Relaxed structures: F-43m HfPdSn(110) on I-42d CuGaS2(110)

3 cells of HfPdSn(110) on 2 of CuGaS2(110), with [1-1-2] along [1-10]; the film is strained by −2.8% and −4.1% in the plane and +2.8% along its normal. The learned potential PET-MAD placed the film on the substrate, for up to three pairs of terminations. DFT then relaxed up to 6 Å on each side of the interface, with the rest of the substrate held and the rest of the film rigid, and the same atoms of each slab alone.

The interface (24 Cu, 24 Ga, 30 Hf, 30 Pd, 48 S and 30 Sn atoms), relaxed in r2SCAN+rVV10:
186
Lattice="4.3727 6.0972 0 -8.5019 6.0972 0 0 0 57.6" pbc="T T F"
S -3.189 2.337 6.742
S -5.254 8.434 6.742
S -7.486 5.406 7.066
S -1.048 5.406 7.066
Cu -1.369 3.237 7.595
Ga -5.573 6.471 7.587
Ga 0.864 6.471 7.587
Cu -3.434 9.334 7.595
Cu -6.149 8.968 8.763
Cu 0.289 8.968 8.763
S -4.242 5.25 8.941
S 2.195 5.25 8.941
Ga -2.126 6.092 8.939
Ga 4.312 6.092 8.939
S 0.088 2.283 8.974
S -1.976 8.38 8.974
S -3.174 2.287 10.807
Ga -1.013 3.061 10.818
S -7.455 5.346 10.825
S -1.018 5.346 10.825
Cu -5.294 6.093 10.803
Cu 1.143 6.093 10.803
S -5.239 8.384 10.807
Ga -3.078 9.158 10.818
Cu 0 0 12.694
S 0.029 2.285 12.695
Ga -4.251 3.049 12.694
Ga 2.186 3.049 12.694
S -4.22 5.337 12.692
S 2.218 5.337 12.692
Cu -2.065 6.097 12.694
S -2.035 8.382 12.695
S -3.187 2.288 14.571
Cu -1.032 3.049 14.569
S -1.003 5.334 14.568
Ga -5.283 6.097 14.569
Ga 1.154 6.097 14.569
S -5.252 8.385 14.571
Cu -3.097 9.146 14.569
S -3.067 11.431 14.568
Ga 0 0 16.445
S 0.031 2.288 16.444
Cu -4.251 3.049 16.445
Cu 2.186 3.049 16.445
S -4.221 5.334 16.447
S 2.216 5.334 16.447
Ga -2.065 6.097 16.445
S -2.033 8.385 16.444
Ga -1.032 3.049 18.321
S -7.438 5.337 18.323
S -1.001 5.337 18.323
Cu -5.283 6.097 18.321
Cu 1.154 6.097 18.321
S -5.254 8.382 18.319
S 1.183 8.382 18.319
Ga -3.097 9.146 18.321
Cu 0 0 20.197
S 0.029 2.285 20.199
Ga -4.251 3.049 20.197
Ga 2.186 3.049 20.197
S -4.22 5.337 20.195
S 2.218 5.337 20.195
Cu -2.065 6.097 20.197
S -2.035 8.382 20.199
S -3.187 2.288 22.074
Cu -1.032 3.049 22.073
S -1.003 5.334 22.071
Ga -5.283 6.097 22.073
Ga 1.154 6.097 22.073
S -5.252 8.385 22.074
Cu -3.097 9.146 22.073
S -3.067 11.431 22.071
S 0.093 2.256 23.825
Cu -0.029 9.209 23.811
S 2.275 5.289 23.899
S -4.233 5.362 23.986
Ga -8.431 6.07 24.007
Ga -2.083 6.14 23.951
S -2.119 8.419 24.04
Cu -6.281 9.116 23.975
Ga -1.031 3.12 25.588
Cu 1.105 6.222 25.614
S -3.196 2.403 25.658
S -1.012 5.415 25.833
S -5.334 8.248 25.829
S -7.329 5.292 25.92
Ga -3.248 9.115 25.948
Cu -5.111 5.933 26.111
S -0.062 2.407 27.43
S 2.347 5.397 27.361
Cu 0.024 0.138 27.696
Ga 1.28 7.697 27.803
Ga -6.312 9.128 27.755
S -4.062 5.047 27.955
Cu -1.884 5.744 28.045
S -2.709 8.11 28.028
Hf -3.043 3.818 29.88
Hf 2.656 5.615 29.868
Hf -4.435 7.729 29.887
Sn -0.288 4.728 29.964
Sn -7.47 6.658 30.015
Pd -5.241 5.271 30.135
Pd 0.585 7.3 30.053
Pd 1.948 3.105 30.173
Sn -1.517 8.848 30.15
Pd -3.075 8.255 32.245
Hf 0.438 2.662 32.316
Pd -1.689 4.209 32.306
Sn -3.848 5.722 32.339
Pd 4.027 6.232 32.334
Hf -0.897 6.724 32.304
Sn 1.894 7.764 32.316
Hf -2.327 10.839 32.339
Sn -5.226 9.788 32.355
Pd 1.859 3.179 34.621
Hf -3.114 3.683 34.602
Sn -0.312 4.7 34.61
Pd -5.263 5.218 34.616
Hf 2.622 5.721 34.61
Sn -7.44 6.739 34.617
Pd 0.478 7.248 34.613
Hf -4.487 7.756 34.592
Sn -1.694 8.766 34.585
Hf 0.441 2.674 36.897
Pd -1.705 4.197 36.897
Sn -3.873 5.717 36.895
Pd 4.044 6.229 36.897
Hf -0.935 6.739 36.897
Sn 1.876 7.749 36.895
Pd -3.082 8.262 36.897
Sn -5.249 9.781 36.895
Hf -2.312 10.803 36.897
Pd 1.857 3.181 39.187
Hf -3.122 3.69 39.187
Sn -0.31 4.7 39.185
Pd -5.268 5.213 39.187
Hf 2.628 5.722 39.187
Sn -7.436 6.733 39.185
Pd 0.481 7.246 39.187
Hf -4.498 7.755 39.187
Sn -1.687 8.765 39.185
Hf 0.441 2.674 41.477
Pd -1.705 4.197 41.477
Sn -3.873 5.717 41.475
Pd 4.044 6.229 41.477
Hf -0.935 6.739 41.477
Sn 1.876 7.749 41.475
Pd -3.082 8.262 41.477
Sn -5.249 9.781 41.475
Hf -2.312 10.803 41.477
Pd 1.857 3.181 43.767
Hf -3.122 3.69 43.767
Sn -0.31 4.7 43.765
Pd -5.268 5.213 43.767
Hf 2.628 5.722 43.767
Sn -7.436 6.733 43.765
Pd 0.481 7.246 43.767
Hf -4.498 7.755 43.767
Sn -1.687 8.765 43.765
Hf 0.441 2.674 46.057
Pd -1.705 4.197 46.057
Sn -3.873 5.717 46.056
Pd 4.044 6.229 46.057
Hf -0.935 6.739 46.057
Sn 1.876 7.749 46.056
Pd -3.082 8.262 46.057
Sn -5.249 9.781 46.056
Hf -2.312 10.803 46.057
Pd 1.866 3.182 48.326
Sn -0.3 4.707 48.337
Pd -5.26 5.214 48.326
Sn -7.426 6.74 48.337
Pd 0.489 7.247 48.326
Sn -1.676 8.772 48.337
Hf -3.12 3.685 48.391
Hf 2.629 5.717 48.391
Hf -4.497 7.749 48.391
Hf 0.411 2.676 50.532
Hf -0.965 6.741 50.532
Hf -2.341 10.805 50.532
Pd -1.744 4.2 50.563
Pd 4.005 6.232 50.563
Pd -3.12 8.265 50.563
Sn -3.98 5.697 50.889
Sn 1.769 7.729 50.889
Sn -5.357 9.762 50.889

The strained slab of F-43m HfPdSn(110) alone (30 Hf, 30 Pd and 30 Sn atoms), relaxed in r2SCAN+rVV10:
90
Lattice="4.3727 6.0972 0 -8.5019 6.0972 0 0 0 34.56" pbc="T T F"
Sn -0.436 4.699 6.66
Sn -7.561 6.731 6.66
Sn -1.812 8.764 6.66
Pd 1.855 3.215 7.054
Hf -3.142 3.715 7.074
Pd -5.271 5.247 7.054
Hf 2.607 5.747 7.074
Pd 0.478 7.28 7.054
Hf -4.518 7.779 7.074
Hf 0.487 2.687 9.229
Hf -0.889 6.752 9.229
Hf -2.266 10.816 9.229
Pd -1.679 4.214 9.251
Sn -3.825 5.746 9.282
Pd 4.07 6.246 9.251
Sn 1.924 7.778 9.282
Pd -3.055 8.278 9.251
Sn -5.202 9.811 9.282
Sn -0.28 4.72 11.542
Sn -7.405 6.753 11.542
Sn -1.656 8.785 11.542
Pd 1.894 3.201 11.55
Hf -3.085 3.708 11.556
Pd -5.231 5.234 11.55
Hf 2.664 5.74 11.556
Pd 0.518 7.266 11.55
Hf -4.461 7.773 11.556
Hf 0.478 2.694 13.839
Pd -1.668 4.218 13.839
Sn -3.836 5.737 13.838
Pd 4.081 6.25 13.839
Hf -0.898 6.759 13.839
Sn 1.913 7.77 13.838
Pd -3.045 8.282 13.839
Sn -5.212 9.802 13.838
Hf -2.275 10.824 13.839
Pd 1.894 3.201 16.129
Hf -3.084 3.711 16.13
Sn -0.273 4.721 16.128
Pd -5.231 5.234 16.129
Hf 2.665 5.743 16.13
Sn -7.399 6.753 16.128
Pd 0.518 7.266 16.129
Hf -4.461 7.775 16.13
Sn -1.65 8.786 16.128
Hf 0.478 2.694 18.419
Pd -1.668 4.218 18.419
Sn -3.836 5.737 18.418
Pd 4.081 6.25 18.419
Hf -0.898 6.759 18.419
Sn 1.913 7.77 18.418
Pd -3.045 8.282 18.419
Sn -5.212 9.802 18.418
Hf -2.275 10.824 18.419
Pd 1.894 3.201 20.709
Hf -3.084 3.711 20.71
Sn -0.273 4.721 20.708
Pd -5.231 5.234 20.709
Hf 2.665 5.743 20.71
Sn -7.399 6.753 20.708
Pd 0.518 7.266 20.709
Hf -4.461 7.775 20.71
Sn -1.65 8.786 20.708
Hf 0.478 2.694 23
Pd -1.668 4.218 22.999
Sn -3.836 5.737 22.998
Pd 4.081 6.25 22.999
Hf -0.898 6.759 23
Sn 1.913 7.77 22.998
Pd -3.045 8.282 22.999
Sn -5.212 9.802 22.998
Hf -2.275 10.824 23
Pd 1.903 3.203 25.268
Hf -3.083 3.705 25.334
Sn -0.263 4.728 25.279
Pd -5.223 5.235 25.268
Hf 2.666 5.738 25.334
Sn -7.389 6.76 25.279
Pd 0.526 7.267 25.268
Hf -4.46 7.77 25.334
Sn -1.639 8.793 25.279
Hf 0.448 2.696 27.475
Pd -1.707 4.221 27.506
Pd 4.042 6.253 27.506
Hf -0.928 6.761 27.475
Pd -3.083 8.286 27.506
Hf -2.304 10.826 27.475
Sn -3.943 5.717 27.832
Sn 1.806 7.75 27.832
Sn -5.32 9.782 27.832
